Relaxed structures from a DFT study of these cases:
- Ru in place of one Ti atom 1.3 Å below the Al-terminated Al3Ti(110) surface
- Ru in place of one Ti atom 4.0 Å below the Al-terminated Al3Ti(110) surface

They can include metastable forms, forms that only their symmetry keeps from distorting, and reference structures, such as a clean host or a free molecule. Many lattices were held, and may come from another functional. Learned potentials proposed many of the starting structures, and made any amorphous part.

A slab (42 Al, 1 Ru and 11 Ti atoms), relaxed in rev-vdW-DF2 with the first 18 atoms held:
54
Lattice="9.1961 0 0 -4.0263 7.6053 0 0 0 24.3" pbc="T T F"
Al 4.598 0 5.5
Al 6.992 1.268 5.5
Al 0.191 2.535 5.5
Al 2.585 3.803 5.5
Al 4.979 5.07 5.5
Al -1.823 6.338 5.5
Ti 0 0 6.854
Al 2.394 1.268 6.854
Ti 4.789 2.535 6.854
Al -2.013 3.803 6.854
Ti 0.381 5.07 6.854
Al 2.776 6.338 6.854
Al 4.598 0 8.209
Al 6.992 1.268 8.209
Al 0.191 2.535 8.209
Al 2.585 3.803 8.209
Al 4.979 5.07 8.209
Al -1.823 6.338 8.209
Al 0.002 0 9.566
Ti 2.398 1.27 9.631
Al 4.789 2.535 9.573
Ti 7.179 3.801 9.631
Al 0.381 5.069 9.566
Ti 2.776 6.338 9.635
Al 6.995 1.266 10.937
Al 0.191 2.535 10.925
Al 2.584 3.806 10.937
Al 4.979 5.074 10.937
Al -1.822 6.338 10.925
Al 0.573 7.603 10.938
Ti 0.012 0.008 12.269
Al 2.396 1.269 12.314
Ti 4.79 2.537 12.288
Al -2.012 3.803 12.314
Ti 0.37 5.066 12.269
Al 2.776 6.339 12.312
Al 4.596 0.016 13.63
Al 6.984 1.28 13.629
Al 0.192 2.538 13.633
Al 2.595 3.795 13.629
Al 4.984 5.059 13.629
Al -1.822 6.34 13.633
Ru 2.778 6.341 14.835
Ti 2.384 1.265 15.036
Ti -2.001 3.812 15.036
Al 0.416 5.093 15.114
Al 5.136 7.592 15.114
Al 4.789 2.54 15.209
Al 4.63 0.022 16.295
Al 6.962 1.254 16.294
Al 0.192 2.54 16.272
Al 2.617 3.826 16.293
Al 4.948 5.059 16.293
Al -1.822 6.342 16.272

A slab (42 Al, 1 Ru and 11 Ti atoms), relaxed in rev-vdW-DF2 with the first 18 atoms held:
54
Lattice="9.1961 0 0 -4.0263 7.6053 0 0 0 24.3" pbc="T T F"
Al 4.598 0 5.5
Al 6.992 1.268 5.5
Al 0.191 2.535 5.5
Al 2.585 3.803 5.5
Al 4.979 5.07 5.5
Al -1.823 6.338 5.5
Ti 0 0 6.854
Al 2.394 1.268 6.854
Ti 4.789 2.535 6.854
Al -2.013 3.803 6.854
Ti 0.381 5.07 6.854
Al 2.776 6.338 6.854
Al 4.598 0 8.209
Al 6.992 1.268 8.209
Al 0.191 2.535 8.209
Al 2.585 3.803 8.209
Al 4.979 5.07 8.209
Al -1.823 6.338 8.209
Al 0.002 0 9.561
Ti 2.384 1.262 9.616
Al 4.789 2.534 9.597
Ti -2.003 3.808 9.616
Al 0.38 5.069 9.561
Ti 2.775 6.338 9.634
Al 6.992 1.262 10.923
Al 0.191 2.535 10.935
Al 2.585 3.809 10.923
Al 4.974 5.073 10.923
Al -1.823 6.338 10.935
Al 0.577 7.602 10.923
Ru 4.789 2.536 12.223
Ti 0.005 0.003 12.264
Al 2.435 1.29 12.304
Al 7.142 3.782 12.304
Ti 0.376 5.068 12.264
Al 2.775 6.339 12.302
Al 6.994 1.264 13.63
Al 0.191 2.536 13.617
Al 2.582 3.809 13.63
Al 4.976 5.077 13.63
Al -1.823 6.339 13.617
Al 0.575 7.601 13.63
Ti 2.373 1.257 15.027
Ti -1.992 3.815 15.027
Ti 2.775 6.339 14.99
Al 4.788 2.536 15.083
Al 0.395 5.079 15.172
Al 5.156 7.599 15.172
Al 4.596 0.027 16.264
Al 6.971 1.284 16.263
Al 0.19 2.537 16.271
Al 2.606 3.789 16.263
Al 4.98 5.046 16.264
Al -1.823 6.339 16.272
